Relaxed structures from a DFT study of PtF2 adsorbed on Si-terminated PtSi(011) (axes b < a < c)

They can include metastable forms and reference structures, such as a clean host or a free molecule. Learned potentials proposed many of the starting structures, and made any amorphous part.

A slab (F2Pt49Si48), relaxed in rev-vdW-DF2 with the first 48 atoms held:
99
Lattice="13.2958 0 0 -5.9615 11.8844 0 0 0 25" pbc="T T F"
Si 6.135 1.099 6
Si 12.101 1.52 6
Si 1.321 4.07 6
Si 7.286 4.491 6
Si -3.494 7.041 6
Si 2.472 7.462 6
Si 4.988 10.012 6
Si -2.342 10.433 6
Pt 3.877 0.831 6.859
Pt 8.06 2.352 6.859
Pt -0.938 3.802 6.859
Pt 3.245 5.323 6.859
Pt 7.544 6.773 6.859
Pt -1.569 8.294 6.859
Pt 2.729 9.744 6.859
Pt 6.912 11.265 6.859
Pt 10.164 0.376 7.21
Pt 1.167 1.826 7.21
Pt 5.35 3.347 7.21
Pt 9.648 4.797 7.21
Pt 0.535 6.318 7.21
Pt 4.834 7.768 7.21
Pt -4.279 9.289 7.21
Pt 0.019 10.739 7.21
Si 7.906 0.108 8.069
Si 10.422 2.658 8.069
Si 3.091 3.079 8.069
Si 5.607 5.629 8.069
Si -1.723 6.051 8.069
Si 0.793 8.601 8.069
Si 6.758 9.022 8.069
Si -4.021 11.572 8.069
Si 4.608 0.151 9.099
Si 7.124 2.701 9.099
Si -0.206 3.122 9.099
Si 2.31 5.672 9.099
Si 8.275 6.093 9.099
Si -2.505 8.643 9.099
Si 3.461 9.065 9.099
Si 5.977 11.615 9.099
Pt 0.567 0.984 9.958
Pt 4.866 2.433 9.958
Pt 9.049 3.955 9.958
Pt 0.051 5.405 9.958
Pt 4.234 6.926 9.958
Pt 8.533 8.376 9.958
Pt -0.58 9.897 9.958
Pt 3.719 11.347 9.958
Pt 6.955 0.468 10.269
Pt 11.175 1.967 10.262
Pt 2.138 3.443 10.264
Pt 6.361 4.948 10.268
Pt -2.676 6.409 10.261
Pt 1.547 7.909 10.264
Pt 5.791 9.377 10.255
Pt -3.276 10.877 10.295
Si 2.858 1.302 11.117
Si 8.945 1.638 11.121
Si -1.963 4.267 11.121
Si 4.128 4.617 11.119
Si 6.513 7.246 11.132
Si -0.684 7.58 11.119
Si 1.696 10.209 11.124
Si 7.764 10.573 11.102
Si -0.442 1.218 12.278
Si 5.542 1.649 12.284
Si 8.063 4.186 12.285
Si 0.732 4.61 12.289
Si 3.24 7.167 12.291
Si 9.222 7.569 12.269
Si -1.596 10.139 12.287
Si 4.383 10.554 12.267
Pt 10.534 0.976 13.043
Pt 1.546 2.4 13.045
Pt 5.74 3.956 13.036
Pt 10.042 5.388 13.047
Pt 0.912 6.924 13.042
Pt 5.197 8.374 13.046
Pt 0.385 11.342 13.046
Pt -3.924 9.86 13.115
Pt 3.592 0.434 13.211
Pt 7.838 1.896 13.203
Pt -1.225 3.393 13.203
Pt 3.03 4.867 13.202
Pt 7.265 6.368 13.216
Pt -1.782 7.848 13.204
Pt 2.426 9.343 13.204
Pt 6.71 10.856 13.206
Si 1.329 0.156 14.118
Si 3.835 2.721 14.148
Si 9.786 3.132 14.161
Si -0.979 5.686 14.158
Si 4.985 6.114 14.166
Si 7.562 8.608 14.164
Si 0.15 9.089 14.164
Si 2.669 11.625 14.156
Pt 5.993 9.461 15.464
F 1.124 0.337 15.699
F 5.779 9.702 17.373

A slab (F2Pt49Si48), relaxed in rev-vdW-DF2 with the first 48 atoms held:
99
Lattice="13.2958 0 0 -5.9615 11.8844 0 0 0 25" pbc="T T F"
Si 6.135 1.099 6
Si 12.101 1.52 6
Si 1.321 4.07 6
Si 7.286 4.491 6
Si -3.494 7.041 6
Si 2.472 7.462 6
Si 4.988 10.012 6
Si -2.342 10.433 6
Pt 3.877 0.831 6.859
Pt 8.06 2.352 6.859
Pt -0.938 3.802 6.859
Pt 3.245 5.323 6.859
Pt 7.544 6.773 6.859
Pt -1.569 8.294 6.859
Pt 2.729 9.744 6.859
Pt 6.912 11.265 6.859
Pt 10.164 0.376 7.21
Pt 1.167 1.826 7.21
Pt 5.35 3.347 7.21
Pt 9.648 4.797 7.21
Pt 0.535 6.318 7.21
Pt 4.834 7.768 7.21
Pt -4.279 9.289 7.21
Pt 0.019 10.739 7.21
Si 7.906 0.108 8.069
Si 10.422 2.658 8.069
Si 3.091 3.079 8.069
Si 5.607 5.629 8.069
Si -1.723 6.051 8.069
Si 0.793 8.601 8.069
Si 6.758 9.022 8.069
Si -4.021 11.572 8.069
Si 4.608 0.151 9.099
Si 7.124 2.701 9.099
Si -0.206 3.122 9.099
Si 2.31 5.672 9.099
Si 8.275 6.093 9.099
Si -2.505 8.643 9.099
Si 3.461 9.065 9.099
Si 5.977 11.615 9.099
Pt 0.567 0.984 9.958
Pt 4.866 2.433 9.958
Pt 9.049 3.955 9.958
Pt 0.051 5.405 9.958
Pt 4.234 6.926 9.958
Pt 8.533 8.376 9.958
Pt -0.58 9.897 9.958
Pt 3.719 11.347 9.958
Pt -3.274 10.869 10.242
Pt 6.95 0.467 10.275
Pt 11.171 1.972 10.261
Pt 2.14 3.44 10.274
Pt 6.361 4.941 10.268
Pt -2.679 6.416 10.263
Pt 1.542 7.913 10.271
Pt 5.806 9.386 10.261
Si 2.847 1.288 11.102
Si 8.941 1.643 11.129
Si -1.97 4.274 11.122
Si 4.128 4.613 11.118
Si 6.516 7.246 11.117
Si -0.7 7.588 11.114
Si 1.692 10.222 11.125
Si 7.796 10.556 11.116
Si -0.439 1.235 12.288
Si 5.543 1.666 12.304
Si 8.052 4.218 12.287
Si 0.702 4.613 12.279
Si 3.229 7.179 12.272
Si 9.216 7.605 12.294
Si -1.576 10.169 12.291
Si 4.388 10.571 12.28
Pt 5.724 3.982 13.045
Pt 10.029 5.426 13.039
Pt 5.21 8.375 13.038
Pt -3.905 9.918 13.028
Pt 10.533 0.992 13.056
Pt 1.524 2.451 13.067
Pt 0.897 6.907 13.056
Pt 0.415 11.386 13.064
Pt 3.547 0.482 13.172
Pt 7.852 1.944 13.215
Pt -1.251 3.4 13.208
Pt 3.009 4.904 13.188
Pt 7.251 6.388 13.2
Pt -1.753 7.871 13.23
Pt 2.441 9.348 13.19
Pt 6.68 10.82 13.19
Si 3.807 2.775 14.137
Si -1.007 5.679 14.144
Si 2.664 11.636 14.137
Si 1.262 0.184 14.163
Si 9.784 3.171 14.185
Si 4.959 6.136 14.163
Si 7.484 8.677 14.156
Si 0.244 8.988 14.223
F 4.192 0.089 15.615
Pt -0.541 10.464 15.759
F 0.665 8.703 15.916

A slab (F2Pt49Si48), relaxed in rev-vdW-DF2 with the first 48 atoms held:
99
Lattice="13.2958 0 0 -5.9615 11.8844 0 0 0 25" pbc="T T F"
Si 6.135 1.099 6
Si 12.101 1.52 6
Si 1.321 4.07 6
Si 7.286 4.491 6
Si -3.494 7.041 6
Si 2.472 7.462 6
Si 4.988 10.012 6
Si -2.342 10.433 6
Pt 3.877 0.831 6.859
Pt 8.06 2.352 6.859
Pt -0.938 3.802 6.859
Pt 3.245 5.323 6.859
Pt 7.544 6.773 6.859
Pt -1.569 8.294 6.859
Pt 2.729 9.744 6.859
Pt 6.912 11.265 6.859
Pt 10.164 0.376 7.21
Pt 1.167 1.826 7.21
Pt 5.35 3.347 7.21
Pt 9.648 4.797 7.21
Pt 0.535 6.318 7.21
Pt 4.834 7.768 7.21
Pt -4.279 9.289 7.21
Pt 0.019 10.739 7.21
Si 7.906 0.108 8.069
Si 10.422 2.658 8.069
Si 3.091 3.079 8.069
Si 5.607 5.629 8.069
Si -1.723 6.051 8.069
Si 0.793 8.601 8.069
Si 6.758 9.022 8.069
Si -4.021 11.572 8.069
Si 4.608 0.151 9.099
Si 7.124 2.701 9.099
Si -0.206 3.122 9.099
Si 2.31 5.672 9.099
Si 8.275 6.093 9.099
Si -2.505 8.643 9.099
Si 3.461 9.065 9.099
Si 5.977 11.615 9.099
Pt 0.567 0.984 9.958
Pt 4.866 2.433 9.958
Pt 9.049 3.955 9.958
Pt 0.051 5.405 9.958
Pt 4.234 6.926 9.958
Pt 8.533 8.376 9.958
Pt -0.58 9.897 9.958
Pt 3.719 11.347 9.958
Pt 6.946 0.441 10.236
Pt 11.195 1.976 10.234
Pt 2.137 3.441 10.268
Pt 6.356 4.946 10.255
Pt -2.683 6.407 10.285
Pt 1.546 7.91 10.265
Pt 5.8 9.381 10.262
Pt -3.269 10.883 10.268
Si 8.93 1.653 11.032
Si 2.838 1.3 11.129
Si -1.969 4.275 11.126
Si 4.12 4.619 11.116
Si 6.512 7.243 11.126
Si -0.686 7.582 11.128
Si 7.796 10.546 11.115
Si 1.712 10.198 11.154
Si -0.41 1.232 12.279
Si 5.486 1.635 12.271
Si 8.036 4.218 12.287
Si 0.714 4.632 12.286
Si 3.221 7.198 12.306
Si 9.211 7.562 12.306
Si -1.586 10.133 12.294
Si 4.394 10.535 12.298
Pt 10.546 0.976 12.892
Pt 7.789 1.912 13.045
Pt 5.693 3.965 13.014
Pt -3.907 9.886 13.043
Pt 0.407 11.321 13.033
Pt 1.539 2.442 13.062
Pt 9.994 5.357 13.149
Pt 0.911 6.947 13.061
Pt 5.217 8.366 13.064
Pt 3.565 0.421 13.211
Pt -1.235 3.42 13.207
Pt 3.008 4.889 13.198
Pt 7.241 6.373 13.212
Pt -1.801 7.824 13.213
Pt 6.7 10.813 13.193
Pt 2.461 9.384 13.282
Si 3.816 2.722 14.149
Si 9.802 2.999 14.135
Si 1.288 0.177 14.165
Si -0.983 5.692 14.173
Si 4.959 6.101 14.169
Si 7.493 8.665 14.172
Si 0.146 9.093 14.151
Si 2.701 11.772 14.183
Pt 8.938 1.615 15.821
F 7.036 2.208 15.798
F 10.737 1.066 16.385

A slab (F2Pt49Si48), relaxed in rev-vdW-DF2 with the first 48 atoms held:
99
Lattice="13.2958 0 0 -5.9615 11.8844 0 0 0 25" pbc="T T F"
Si 6.135 1.099 6
Si 12.101 1.52 6
Si 1.321 4.07 6
Si 7.286 4.491 6
Si -3.494 7.041 6
Si 2.472 7.462 6
Si 4.988 10.012 6
Si -2.342 10.433 6
Pt 3.877 0.831 6.859
Pt 8.06 2.352 6.859
Pt -0.938 3.802 6.859
Pt 3.245 5.323 6.859
Pt 7.544 6.773 6.859
Pt -1.569 8.294 6.859
Pt 2.729 9.744 6.859
Pt 6.912 11.265 6.859
Pt 10.164 0.376 7.21
Pt 1.167 1.826 7.21
Pt 5.35 3.347 7.21
Pt 9.648 4.797 7.21
Pt 0.535 6.318 7.21
Pt 4.834 7.768 7.21
Pt -4.279 9.289 7.21
Pt 0.019 10.739 7.21
Si 7.906 0.108 8.069
Si 10.422 2.658 8.069
Si 3.091 3.079 8.069
Si 5.607 5.629 8.069
Si -1.723 6.051 8.069
Si 0.793 8.601 8.069
Si 6.758 9.022 8.069
Si -4.021 11.572 8.069
Si 4.608 0.151 9.099
Si 7.124 2.701 9.099
Si -0.206 3.122 9.099
Si 2.31 5.672 9.099
Si 8.275 6.093 9.099
Si -2.505 8.643 9.099
Si 3.461 9.065 9.099
Si 5.977 11.615 9.099
Pt 0.567 0.984 9.958
Pt 4.866 2.433 9.958
Pt 9.049 3.955 9.958
Pt 0.051 5.405 9.958
Pt 4.234 6.926 9.958
Pt 8.533 8.376 9.958
Pt -0.58 9.897 9.958
Pt 3.719 11.347 9.958
Pt 6.939 0.464 10.255
Pt 11.167 1.964 10.296
Pt 2.141 3.44 10.269
Pt 6.361 4.938 10.262
Pt -2.676 6.414 10.264
Pt 1.547 7.919 10.268
Pt 5.805 9.38 10.261
Pt -3.267 10.88 10.264
Si 2.843 1.296 11.125
Si 8.911 1.66 11.103
Si -1.956 4.274 11.117
Si 4.131 4.609 11.121
Si 6.519 7.238 11.121
Si -0.686 7.588 11.12
Si 1.699 10.217 11.132
Si 7.798 10.551 11.119
Si -0.449 1.224 12.288
Si 5.529 1.641 12.267
Si 8.04 4.189 12.278
Si 0.727 4.62 12.285
Si 3.248 7.157 12.285
Si 9.214 7.58 12.289
Si -1.575 10.137 12.29
Si 4.407 10.539 12.269
Pt 1.532 2.428 13.047
Pt 5.719 3.947 13.044
Pt 10.028 5.37 13.045
Pt 0.925 6.927 13.035
Pt 5.228 8.359 13.047
Pt -3.902 9.895 13.042
Pt 0.382 11.345 13.044
Pt 10.518 0.946 13.116
Pt 3.573 0.429 13.204
Pt 7.857 1.942 13.207
Pt -1.222 3.404 13.209
Pt 3.023 4.866 13.202
Pt 7.256 6.363 13.202
Pt -1.785 7.838 13.202
Pt 2.451 9.339 13.216
Pt 6.699 10.819 13.204
Si 9.811 3.127 14.117
Si -0.98 5.691 14.148
Si 1.297 0.175 14.164
Si 3.816 2.711 14.156
Si 4.972 6.102 14.162
Si 7.502 8.656 14.158
Si 0.171 9.085 14.165
Si 2.746 11.579 14.166
Pt 7.13 0.545 15.461
F 9.614 3.313 15.699
F 6.899 0.779 17.37
